Relaxed surfaces of Ti3CN (P3112)

Miller indices refer to the conventional cell with roughly a = 5.2 Å, c = 7.4 Å. A slab's termination, or an adsorbate's site, needn't be the most stable one. Unless it was free, the lattice is the bulk crystal's, which may come from another functional.

A (11-22) slab (15 C, 15 N and 45 Ti atoms), relaxed in r2SCAN:
75
Lattice="9.0555 0 0 0 9.08 0 0 0 23.477" pbc="T T F"
C 5.545 0.512 7.322
N 8.52 3.502 7.392
N 2.53 3.556 7.407
N 5.492 6.498 7.419
C 2.481 6.602 7.37
C 8.514 6.573 7.39
Ti 1.017 2.243 7.529
Ti 6.903 7.954 7.475
Ti 7.03 1.958 7.586
Ti 4.049 2.076 7.586
Ti 1.002 5.058 7.578
Ti 3.876 5.136 7.589
Ti 7.091 5.092 7.581
Ti 0.941 7.941 7.565
Ti 4.109 7.991 7.601
Ti 5.484 0.534 9.541
Ti 8.491 3.458 9.522
Ti 2.532 0.527 9.559
C 1.005 2.032 9.59
C 4.038 2.028 9.629
N 7.05 1.965 9.615
Ti 2.505 3.438 9.622
C 7.043 5.027 9.601
Ti 8.53 6.542 9.622
Ti 5.539 6.561 9.626
Ti 2.528 6.702 9.587
N 0.974 8.072 9.573
N 4.035 8.092 9.628
Ti 8.612 0.569 9.679
Ti 5.625 3.442 9.693
Ti 0.951 7.992 11.611
C 8.566 0.471 11.739
Ti 1.017 2.001 11.733
Ti 7.06 2.001 11.744
Ti 4.038 2.18 11.739
N 2.526 3.553 11.714
Ti 4.038 5.067 11.739
Ti 7.001 5.089 11.66
N 8.566 6.525 11.739
C 2.523 6.561 11.705
Ti 4.038 7.964 11.739
N 5.55 3.553 11.763
Ti 1.076 5.089 11.817
C 5.554 6.561 11.772
Ti 7.125 7.992 11.866
Ti 8.521 0.569 13.798
C 4.038 2.028 13.848
Ti 2.452 3.442 13.784
N 4.041 8.092 13.849
Ti 2.593 0.534 13.936
Ti 5.545 0.527 13.918
N 1.027 1.965 13.862
C 7.071 2.032 13.887
Ti 5.571 3.438 13.855
C 1.034 5.027 13.876
Ti 8.602 6.542 13.855
Ti 2.538 6.561 13.851
Ti 5.549 6.702 13.89
N 7.103 8.072 13.904
Ti 8.641 3.458 13.955
Ti 1.047 1.958 15.891
Ti 4.027 2.076 15.891
Ti 7.059 2.243 15.948
Ti 0.986 5.092 15.896
Ti 4.201 5.136 15.888
Ti 7.074 5.058 15.899
Ti 7.135 7.941 15.912
Ti 3.968 7.991 15.876
Ti 1.173 7.954 16.002
N 8.612 3.502 16.085
N 5.547 3.556 16.07
N 2.585 6.498 16.058
C 5.595 6.602 16.107
C 8.618 6.573 16.087
C 2.531 0.512 16.155

A (10-11) slab (9 C, 9 N and 27 Ti atoms), relaxed in r2SCAN with the first 18 atoms held:
45
Lattice="5.2424 0 0 2.6212 8.6678 0 0 0 26.2802" pbc="T T F"
Ti 4.508 3.434 11.134
Ti 5.242 0.494 11.217
Ti 3.48 6.286 11.195
C 6.973 7.325 11.855
Ti 5.976 5.531 12.423
Ti 1.65 2.57 12.54
Ti 5.242 8.293 12.629
C 0.89 0.753 13.145
C 5.242 3.658 13.12
N 4.342 6.529 13.149
Ti 2.621 7.644 13.685
Ti 4.384 1.811 13.774
Ti 3.593 4.666 13.829
N 2.621 2.871 14.4
N 6.143 8.626 14.439
Ti 1.887 1.056 15.001
Ti 6.101 3.908 15.063
Ti 5.242 6.784 15.085
Ti 2.299 2.872 7.508
C 1.622 1.115 7.942
Ti 3.375 8.005 8.686
Ti 5.223 2.029 8.822
Ti 4.282 4.981 8.768
C 2.616 6.059 9.132
C 3.477 3.148 9.189
N 4.356 0.237 9.296
Ti 2.622 1.313 9.796
Ti 1.765 4.206 9.9
Ti 6.251 7.086 9.943
N 5.237 5.263 10.514
N 0.903 2.341 10.593
C 4.333 4.96 15.753
Ti 4.278 0.148 16.335
Ti 3.329 3.158 16.307
Ti 2.581 5.856 16.568
C 2.652 1.291 16.996
N 1.667 4.104 17.048
C 6.136 7.011 17.065
Ti 0.878 2.269 17.433
Ti 5.173 5.267 17.547
Ti 4.424 8.159 17.721
N 5.3 0.513 18.263
N 3.525 6.384 18.272
Ti 3.696 1.49 18.709
Ti 7.22 7.425 18.765

A (10-10) slab (9 C, 9 N and 27 Ti atoms), relaxed in r2SCAN with the first 15 atoms held:
45
Lattice="5.2424 0 0 0 7.3837 0 0 0 26.8413" pbc="T T F"
C 0 0 11.89
Ti 0 3.692 11.927
Ti 3.593 1.231 11.966
Ti 1.65 6.153 11.966
N 2.621 0 13.392
Ti 0.859 1.231 13.414
C 4.352 2.461 13.432
C 0.89 4.922 13.432
Ti 4.384 6.153 13.414
Ti 2.621 3.692 13.584
Ti 0 3.692 14.823
Ti 3.355 1.231 14.855
Ti 1.887 6.153 14.855
N 1.721 2.461 14.951
N 3.521 4.922 14.951
C 2.621 0 7.413
Ti 0.979 1.154 7.508
Ti 2.621 3.692 7.499
Ti 4.263 6.23 7.508
N 0 0 8.835
C 1.734 2.46 8.841
C 3.508 4.924 8.841
Ti 3.487 1.252 8.886
Ti 1.755 6.131 8.886
Ti 0 3.692 9.008
Ti 0.737 1.244 10.322
Ti 2.621 3.692 10.302
Ti 4.505 6.14 10.322
N 4.34 2.464 10.42
N 0.902 4.92 10.42
C 2.621 0 16.424
Ti 2.621 3.692 16.442
Ti 0.963 1.216 16.499
Ti 4.279 6.168 16.499
N 0 0 17.935
Ti 3.448 1.206 17.989
C 1.719 2.452 18.004
C 3.524 4.932 18.004
Ti 1.794 6.177 17.989
Ti 0 3.692 18.111
Ti 0.609 1.291 19.335
Ti 2.621 3.692 19.28
Ti 4.634 6.093 19.335
N 4.322 2.438 19.386
N 0.92 4.946 19.386

A (11-21) slab (15 C, 15 N and 45 Ti atoms), relaxed in r2SCAN with the first 28 atoms held:
75
Lattice="9.0555 0 0 -4.5031 7.8564 0 0 0 26.9444" pbc="T T F"
Ti 3.476 1.936 11.453
Ti 5.131 4.793 11.453
Ti -2.479 7.287 11.453
C 4.04 0.002 11.88
N -1.975 5.243 11.89
Ti 0.025 5.881 12.184
Ti -1.493 3.187 12.29
Ti 6.045 0.485 12.408
C 8.051 1.143 12.688
N 2.024 6.371 12.688
Ti 3.974 6.932 12.968
Ti 1.011 1.736 13.086
Ti 2.594 4.392 13.192
N 3.035 2.34 13.486
C 4.552 4.952 13.496
Ti 3.613 0.425 13.923
Ti 5.059 2.919 13.923
Ti -2.545 5.425 13.923
N 5.563 0.875 14.36
C -1.981 3.491 14.35
Ti 7.563 1.513 14.654
Ti 1.542 6.676 14.76
Ti 0.025 3.974 14.878
N 0.507 2.003 15.158
C 2.03 4.632 15.158
Ti 2.456 2.565 15.438
Ti 4.046 5.225 15.556
Ti 1.076 0.025 15.662
Ti 4.715 1.296 7.524
Ti 6.142 3.92 7.458
C 6.617 1.987 7.679
N 0.67 7.302 7.788
Ti -0.531 2.587 8.322
Ti 1.078 5.336 8.272
Ti 2.494 7.834 8.278
N 1.475 3.206 8.51
C 3.057 5.821 8.502
Ti 3.507 3.786 8.865
Ti 2.019 1.347 9.045
Ti 4.94 6.354 9.084
C 5.548 4.399 9.345
N 3.987 1.732 9.357
Ti 6.008 2.382 9.785
Ti -0.001 7.563 9.803
Ti -1.511 4.849 9.927
C 0.498 5.528 10.193
N -1.021 2.89 10.256
Ti 0.939 3.475 10.55
Ti -0.452 0.913 10.735
Ti 2.525 6.069 10.654
C 1.525 1.48 11.03
N 4.537 6.702 11.025
C 3.044 0.574 15.95
N -2.973 5.837 15.942
Ti 5.027 1.05 16.348
Ti 6.626 3.909 16.37
Ti -0.946 6.399 16.422
C 1.085 6.967 16.836
N -0.438 4.33 16.854
Ti 1.599 4.991 17.113
Ti 0.076 2.3 17.237
Ti 3.091 7.392 17.375
N 3.564 5.432 17.638
C 0.542 0.281 17.779
Ti 2.622 0.876 17.924
Ti 4.2 3.484 17.874
Ti 5.496 6.022 17.879
N 4.495 1.504 18.476
C 6.048 4.118 18.509
Ti 6.473 2.086 18.638
Ti -1.029 4.487 18.765
Ti 0.657 7.502 18.781
N 6.998 0.141 19.241
C -0.583 2.605 19.232
Ti -0.272 0.744 19.583

A (21-31) slab (21 C, 21 N and 63 Ti atoms), relaxed in r2SCAN with the first 42 atoms held:
105
Lattice="9.0555 0 0 -1.4682 11.6108 0 0 0 27.3122" pbc="T T F"
N 7.587 10.834 11.417
N 2.024 6.926 11.451
Ti 3.974 7.534 11.605
Ti 7.563 3.73 11.74
Ti 0.555 11.492 11.721
C 4.04 0.531 12.017
Ti -0.89 9.055 12.251
Ti 6.045 1.115 12.43
Ti 2.594 5.1 12.364
C 4.552 5.712 12.542
C 8.051 1.818 12.563
N 1.06 9.588 12.582
Ti 3.059 10.274 12.734
Ti 1.011 2.482 12.825
Ti 6.511 6.264 12.859
N 3.035 3.157 13.089
N 5.059 10.86 13.122
Ti 7.009 11.468 13.277
Ti 5.059 3.816 13.392
Ti 1.542 7.664 13.411
C 7.075 4.465 13.688
Ti 3.613 1.379 13.923
Ti 5.629 9.034 14.036
Ti 0.025 5.049 14.101
C 2.03 5.752 14.235
C 7.587 9.646 14.213
N 5.563 1.912 14.254
Ti 7.563 2.598 14.406
Ti 4.046 6.416 14.497
Ti 0.49 10.198 14.53
N 0.507 3.183 14.794
N 6.07 7.091 14.76
Ti 2.456 3.792 14.948
Ti -0.962 7.75 15.064
Ti 4.577 11.599 15.083
C 1.054 8.4 15.36
Ti 6.648 5.313 15.594
Ti 1.076 1.357 15.707
Ti 3.059 8.983 15.772
C 3.035 1.969 15.885
N -0.458 5.846 15.925
C 5.065 9.686 15.906
Ti 1.327 4.665 7.403
C 3.113 5.398 7.59
Ti 4.985 5.969 7.942
N 1.684 2.935 8.126
Ti 0.041 7.374 8.471
Ti 3.624 3.574 8.623
C 5.602 4.22 8.625
Ti 2.154 1.237 8.974
Ti 7.541 4.827 9.11
C 0.535 5.509 9.096
Ti 4.192 8.778 9.077
N 4.105 1.662 9.202
C 6.068 9.42 9.274
Ti 2.534 6.215 9.473
Ti 5.974 2.493 9.649
Ti -1.111 10.071 9.605
N 4.571 6.907 9.704
N 7.985 2.956 9.779
Ti 0.871 3.561 9.905
Ti 6.612 7.532 10.02
Ti 3.022 11.519 10.147
C -0.447 8.238 10.248
Ti 5.139 5.106 10.612
Ti 8.586 1.2 10.698
Ti 1.548 8.81 10.713
C 3.551 9.535 10.807
C 1.499 1.78 10.861
N 7.096 5.653 10.924
Ti 0.051 6.316 11.034
Ti 3.451 2.359 11.227
Ti 5.535 10.194 11.158
Ti 1.558 6.519 16.067
Ti 4.974 2.531 16.214
Ti 7.097 10.32 16.177
N 3.543 7.112 16.429
N 0.047 10.987 16.497
Ti 5.485 7.72 16.615
Ti -0.002 3.913 16.709
Ti 3.54 0.038 16.845
C 5.549 0.72 17.132
Ti 0.686 9.175 17.223
Ti 4.108 5.275 17.323
Ti 7.552 1.337 17.477
C 0.503 1.998 17.628
C 6.094 5.993 17.617
N 2.569 9.729 17.652
Ti 4.648 10.425 17.723
Ti 8.1 6.494 17.754
Ti 2.514 2.668 17.878
N 6.591 11.096 18.041
N 4.547 3.383 18.13
Ti 0.82 0.044 18.233
Ti 3.038 7.805 18.276
Ti 6.565 4.127 18.496
C -0.49 4.769 18.726
Ti 5.23 1.722 18.935
Ti 1.535 5.293 18.859
N 7.052 2.271 19.208
C 3.469 6.052 19.323
Ti 0.004 2.961 19.358
Ti 5.365 6.676 19.399
N 1.959 3.568 19.731
Ti 3.791 4.129 19.876

A (11-20) slab (12 C, 12 N and 36 Ti atoms), relaxed in r2SCAN:
60
Lattice="7.3837 0 0 0 9.08 0 0 0 25.8627" pbc="T T F"
Ti 6.383 5.036 7.467
N 0.065 3.64 8.205
C 0.027 6.521 8.183
Ti 3.751 6.458 8.24
Ti 3.79 3.432 8.362
C 4.969 5.019 8.948
Ti 1.124 2.219 9.017
Ti 1.332 5.049 9.024
N 4.91 2.062 9.114
Ti 1.109 7.971 9.066
Ti 6.145 3.479 9.787
C 2.486 6.631 9.814
Ti 6.07 0.619 9.943
N 2.471 3.505 9.869
Ti 6.124 6.547 9.877
Ti 3.647 1.999 10.75
C 7.371 2.031 10.722
Ti 3.704 5.089 10.681
N 7.356 8.065 10.69
Ti 3.681 7.98 10.887
Ti 1.22 0.519 11.615
C 4.906 0.49 11.596
Ti 1.246 3.422 11.631
N 4.923 6.53 11.638
Ti 1.248 6.697 11.614
Ti 6.152 7.99 12.352
C 2.452 2.014 12.52
Ti 6.166 2.005 12.492
N 2.456 8.089 12.522
Ti 6.156 5.097 12.594
Ti 3.689 0.557 13.269
N 0.005 3.549 13.341
C 0.009 6.554 13.342
Ti 3.679 6.545 13.371
Ti 3.693 3.45 13.511
N 4.922 1.99 14.225
Ti 1.213 2.157 14.248
Ti 1.242 5.059 14.248
Ti 1.215 7.962 14.231
C 4.939 5.03 14.267
Ti 6.164 3.44 14.976
Ti 6.198 6.539 15.113
C 2.474 6.571 15.14
Ti 6.14 0.548 15.182
N 2.489 3.525 15.173
Ti 3.775 5.159 15.92
Ti 3.721 2.007 15.985
C 7.359 2.091 16.049
N 7.374 8.045 15.994
Ti 3.7 8.019 16.075
N 4.935 6.602 16.749
Ti 1.129 0.509 16.839
Ti 1.352 3.431 16.797
Ti 1.338 6.759 16.845
C 4.876 0.479 16.915
Ti 6.055 7.972 17.501
Ti 6.094 1.918 17.623
C 2.435 1.981 17.679
N 2.396 8.18 17.657
Ti 3.462 0.496 18.396

A (21-30) slab (18 C, 18 N and 54 Ti atoms), relaxed in r2SCAN with the first 41 atoms held:
90
Lattice="7.3837 0 0 0 13.87 0 0 0 26.5196" pbc="T T F"
Ti 1.231 12.047 11.238
Ti 6.153 2.631 11.255
C 2.461 2.655 11.283
C 0 7.272 11.25
Ti 3.692 7.26 11.285
N 4.922 11.859 11.274
Ti 6.153 13.434 11.719
N 0 4.303 11.812
Ti 1.231 8.805 11.862
N 2.461 13.56 11.864
Ti 3.692 4.24 11.993
Ti 3.692 1.358 12.306
C 4.922 5.925 12.416
Ti 1.231 5.961 12.409
Ti 6.153 10.642 12.498
N 4.922 2.942 12.99
Ti 1.231 3.131 12.954
C 2.461 7.608 12.999
Ti 6.153 7.584 12.971
C 0 12.225 12.966
Ti 3.692 12.213 13.001
Ti 6.153 4.518 13.434
N 0 9.257 13.528
N 2.461 4.643 13.58
Ti 1.231 13.759 13.578
Ti 3.692 9.194 13.709
Ti 3.692 6.312 14.022
Ti 1.231 10.915 14.125
C 4.922 10.879 14.132
Ti 6.153 1.725 14.214
C 0 3.309 14.682
Ti 3.692 3.297 14.717
N 4.922 7.896 14.706
Ti 1.231 8.084 14.67
Ti 6.153 12.538 14.687
C 2.461 12.562 14.715
N 0 0.34 15.243
Ti 6.153 9.471 15.15
Ti 1.231 4.843 15.294
N 2.461 9.597 15.296
Ti 3.692 0.277 15.425
Ti 6.406 9.594 7.475
C 0.075 11.19 7.887
Ti 3.783 11.142 7.972
N 0.089 8.355 8.457
Ti 1.204 12.726 8.501
Ti 3.814 8.186 8.658
C 4.988 9.862 8.938
Ti 1.349 9.893 9.01
Ti 6.245 0.724 9.142
Ti 1.141 7.116 9.536
Ti 6.16 11.54 9.542
C 2.504 11.585 9.516
C 0.002 2.297 9.595
Ti 3.663 2.285 9.684
N 4.928 6.989 9.655
Ti 6.167 8.51 10.042
N 2.49 8.547 10.124
N 0.014 13.233 10.061
Ti 1.119 3.864 10.218
Ti 3.696 13.171 10.249
C 4.928 1.003 10.637
Ti 3.724 10.266 10.623
Ti 1.264 1.008 10.698
Ti 6.09 5.731 10.75
Ti 3.761 11.315 15.751
C 4.931 1.936 15.892
Ti 1.198 1.994 15.888
Ti 6.128 6.662 15.913
N 4.96 12.883 16.314
Ti 6.164 3.595 16.436
Ti 3.702 8.254 16.411
Ti 1.343 13.097 16.388
C 2.433 3.63 16.47
C 7.343 8.351 16.457
Ti 6.116 0.468 16.77
N 2.439 0.718 16.919
Ti 1.335 9.813 16.931
N 7.342 5.294 16.963
Ti 3.663 5.228 17.107
Ti 3.675 2.371 17.391
Ti 1.11 6.969 17.536
C 4.85 6.916 17.611
N 4.901 3.951 18.037
Ti 6.059 8.478 18.031
Ti 1.232 4.245 18.065
C 2.425 8.559 18.078
Ti 6.012 5.45 18.499
N 2.352 5.721 18.619
Ti 3.446 7.229 19.063

A (30-31) slab (21 C, 21 N and 63 Ti atoms), relaxed in r2SCAN with the first 43 atoms held:
105
Lattice="5.2424 0 0 2.6212 22.6116 0 0 0 26.4258" pbc="T T F"
Ti 2.621 10.164 11.137
Ti 5.242 2.6 11.265
Ti 5.242 17.646 11.406
N 6.143 11.344 11.51
C 3.512 18.882 11.505
Ti 4.508 12.568 11.663
Ti 7.005 20.091 11.734
Ti 1.65 5.004 11.798
C 5.242 6.224 11.97
N 5.242 21.301 11.959
Ti 5.976 14.979 12.157
Ti 3.48 22.502 12.228
Ti 3.593 7.415 12.292
C 4.352 1.092 12.493
N 4.342 16.166 12.498
Ti 2.621 17.397 12.62
Ti 5.242 9.834 12.747
Ti 2.621 2.268 12.889
C 0.89 3.504 12.987
N 6.143 18.577 12.993
Ti 4.508 19.802 13.146
Ti 4.384 4.713 13.216
Ti 1.65 12.237 13.28
N 2.621 5.923 13.442
C 5.242 13.458 13.453
Ti 5.976 22.213 13.64
Ti 0.859 7.124 13.71
Ti 3.593 14.648 13.774
N 1.721 0.787 13.981
C 4.352 8.326 13.975
Ti 5.242 2.019 14.102
Ti 5.242 17.067 14.23
Ti 2.621 9.501 14.371
N 3.521 3.199 14.475
C 6.133 10.737 14.47
Ti 1.887 4.423 14.628
Ti 4.384 11.946 14.699
Ti 6.892 19.47 14.763
N 2.621 13.156 14.924
C 5.242 20.691 14.935
Ti 3.355 6.835 15.122
Ti 6.101 14.357 15.193
Ti 3.593 21.881 15.257
Ti 4.228 5.946 7.466
C 2.585 7.072 7.593
Ti 0.959 8.201 7.917
C 1.483 1.916 8.156
Ti 2.62 10.712 8.397
Ti 5.224 3.144 8.456
C 3.495 4.422 8.463
Ti 1.732 5.561 8.763
Ti 4.263 13.217 8.916
N 5.215 6.822 8.991
C 2.616 14.357 9.058
Ti 0.674 0.546 9.255
Ti 3.473 8.043 9.283
Ti 6.22 15.466 9.383
N 4.323 1.705 9.543
Ti 2.593 2.86 9.492
C 1.723 9.24 9.464
Ti 5.237 10.42 9.88
Ti 2.616 18.005 9.91
N 0.895 4.078 10.003
C 3.508 11.666 9.955
Ti 4.486 5.333 10.213
Ti 1.754 12.832 10.246
Ti 4.299 20.446 10.415
C 2.584 21.536 10.405
N 5.243 14.075 10.452
Ti 5.966 7.763 10.685
Ti 3.595 0.207 10.804
Ti 3.484 15.291 10.751
C 6.978 16.486 10.944
N 4.332 8.936 11.023
N 1.707 8.023 15.482
C 4.345 15.539 15.496
Ti 5.227 9.244 15.607
Ti 2.632 1.713 15.69
Ti 2.629 16.739 15.856
N 3.495 10.411 16.008
Ti 1.869 11.6 16.041
C 6.152 17.976 16.001
Ti 4.348 4.119 16.163
Ti 4.421 19.203 16.232
C 2.689 5.328 16.404
N 2.629 20.401 16.416
Ti 3.239 14.13 16.556
Ti 6.084 21.587 16.709
Ti 1.044 6.498 16.755
N 6.956 15.249 16.847
C 1.742 0.197 16.992
Ti 2.584 8.924 17.044
Ti 5.251 16.501 16.999
Ti 5.293 1.418 17.358
C 3.577 2.64 17.444
N 3.548 17.716 17.355
Ti 7.261 18.859 17.528
Ti 1.881 3.917 17.736
N 5.349 5.081 17.887
Ti 3.653 6.204 17.966
Ti 3.239 21.409 18.048
N 6.969 22.54 18.324
Ti 2.664 1.198 18.467
N 0.969 2.449 18.84
Ti 4.659 3.61 18.923

A (20-21) slab (15 C, 15 N and 45 Ti atoms), relaxed in r2SCAN with the first 28 atoms held:
75
Lattice="5.2424 0 0 2.6212 15.4496 0 0 0 26.1411" pbc="T T F"
N 5.242 13.531 11.245
N 4.342 8.368 11.289
Ti 2.621 9.582 11.528
Ti 3.48 14.701 11.627
Ti 1.65 4.382 11.69
C 4.352 0.423 12.006
C 5.242 5.581 11.979
N 6.143 10.721 12.012
Ti 4.508 11.925 12.282
Ti 3.593 6.735 12.413
Ti 2.621 1.554 12.513
C 0.89 2.775 12.73
Ti 5.976 14.278 13.005
Ti 4.384 3.957 13.074
Ti 5.242 9.099 13.099
N 2.621 5.14 13.414
N 4.342 15.426 13.458
Ti 5.242 1.19 13.697
Ti 6.101 6.309 13.797
Ti 6.892 11.44 13.859
C 5.242 12.639 14.149
N 3.521 2.329 14.182
C 4.352 7.48 14.176
Ti 1.887 3.533 14.451
Ti 3.593 13.793 14.583
Ti 2.621 8.612 14.683
C 6.133 9.833 14.899
Ti 3.355 5.886 15.175
Ti 4.23 5.742 7.468
C 2.587 6.848 7.702
C 1.485 1.672 7.772
Ti 6.206 7.941 8.132
Ti 5.224 2.86 8.191
C 3.496 4.131 8.316
Ti 0.676 0.206 8.74
Ti 1.735 5.235 8.725
Ti 2.615 10.426 8.863
N 4.323 1.327 9.136
N 5.219 6.468 9.069
Ti 2.592 2.479 9.194
Ti 3.479 7.658 9.472
Ti 4.31 12.855 9.609
C 2.586 13.93 9.716
N 0.894 3.64 9.819
C 1.731 8.831 9.767
Ti 4.486 4.87 10.144
Ti 6.216 15.161 10.241
Ti 5.247 9.965 10.306
C 3.522 11.2 10.497
Ti 5.971 7.238 10.848
Ti 5.227 2.061 10.949
Ti 7.013 12.357 10.888
Ti 2.629 0.73 15.25
Ti 4.367 10.999 15.315
N 1.704 7.03 15.646
N 2.599 12.183 15.633
Ti 5.227 8.232 15.89
Ti 4.346 3.076 15.951
Ti 6.07 13.345 16.004
C 2.689 4.261 16.306
N 3.492 9.355 16.414
C 4.353 14.54 16.398
Ti 1.848 10.525 16.562
Ti 1.043 5.39 16.769
Ti 5.283 0.268 16.882
C 3.573 1.482 17.083
Ti 2.579 7.774 17.29
Ti 3.236 13.044 17.313
Ti 1.877 2.727 17.496
N 6.964 14.146 17.706
N 5.347 3.869 17.758
Ti 3.651 4.979 17.945
Ti 5.276 15.401 17.965
N 0.966 1.157 18.452
Ti 4.656 2.305 18.649
